Relaxed structures from a DFT study of the aqueous oxidation of the Si-Ge bond of Si(GeH3)F2-GeH3 (a cluster model of SiGe) by H2O2; 3 further explicit waters, multistep oxidation

They can include metastable forms and fragments. Learned potentials proposed many of the starting structures.

The reactants' complex (2 F, 2 Ge, 14 H, 5 O and 1 Si atoms, singlet), relaxed in B3LYP-D4 in a continuum of water:
24
pbc="F F F"
F -0.126 1.649 -0.081
Si -1.678 1.119 -0.102
F -2.458 2.561 -0.211
Ge -2.155 -0.002 -2.169
Ge -2.303 0.248 2.042
O -0.265 -1.303 0.011
O 0.433 -1.74 1.193
O 1.836 0.566 1.626
O 3.624 -0.104 -0.379
O 1.693 -1.428 -1.785
H -0.85 -0.34 -2.911
H -2.935 -1.297 -1.887
H -3.015 0.921 -3.054
H -3.506 1.061 2.563
H -1.136 0.392 3.034
H -2.707 -1.229 1.927
H 0.444 -1.363 -0.698
H 0.933 -0.927 1.464
H 1.225 1.217 1.236
H 2.053 0.901 2.509
H 3.965 0.701 -0.798
H 3.079 0.212 0.378
H 2.426 -0.915 -1.357
H 1.423 -0.9 -2.552

The products' complex (2 F, 2 Ge, 14 H, 5 O and 1 Si atoms, singlet), relaxed in B3LYP-D4 in a continuum of water:
24
pbc="F F F"
F -2.513 -0.191 -2.435
Si -1.627 -0.004 -1.093
F -1.619 -1.513 -0.488
Ge -2.669 1.516 0.412
Ge 1.142 -0.065 -2.757
O -0.128 0.404 -1.497
O 0.013 0.251 2.822
O 1.463 1.356 0.734
O 2.737 -1.1 0.583
O 0.407 -2.187 1.589
H -2.961 0.794 1.737
H -1.72 2.698 0.653
H -3.983 2.01 -0.215
H 1.53 -1.512 -2.433
H 0.451 0.096 -4.115
H 2.262 0.944 -2.503
H 2.38 -0.177 0.585
H -0.932 0.463 2.852
H 0.897 1.207 -0.047
H 0.901 1.074 1.495
H 2.895 -1.305 -0.351
H 0.061 -0.661 2.441
H 1.251 -1.893 1.167
H -0.239 -2.205 0.865

An intermediate (2 F, 2 Ge, 14 H, 5 O and 1 Si atoms, singlet), relaxed in B3LYP-D4 in a continuum of water:
24
pbc="F F F"
F 2.079 0.34 0.483
Si 0.808 1.359 0.086
F 1.869 2.236 -0.959
Ge 0.531 3.254 1.532
Ge -0.568 0.773 -1.811
O -0.331 0.287 1.064
O 0.04 0.211 2.474
O 2.019 -2.365 -0.25
O -0.433 -2.196 0.523
O -2.115 -2.738 -1.362
H 0.416 4.554 0.7
H 1.75 3.444 2.466
H -0.724 3.185 2.432
H 0.115 -0.341 -2.64
H -1.994 0.275 -1.483
H -0.724 1.991 -2.751
H 2.124 -2.477 -1.208
H -0.736 0.618 2.9
H 2.249 -1.43 -0.076
H -2.388 -1.9 -1.773
H 0.512 -2.362 0.169
H -0.462 -1.181 0.724
H -1.103 -2.405 -0.219
H -2.935 -3.131 -1.023

A reactant or product on its own (2 F, 2 Ge, 6 H, 1 O and 1 Si atoms, singlet), relaxed in B3LYP-D4 in a continuum of water:
12
pbc="F F F"
F 1.781 0.821 0.832
Si 0.478 0.645 -0.118
F 1.093 0.947 -1.588
Ge -1.187 2.243 0.438
O -0.039 -0.866 -0.049
Ge 0.538 -2.597 -0.263
H -1.697 1.953 1.859
H -0.585 3.656 0.376
H -2.345 2.124 -0.566
H 1.005 -2.709 -1.719
H 1.67 -2.791 0.753
H -0.711 -3.426 0.046
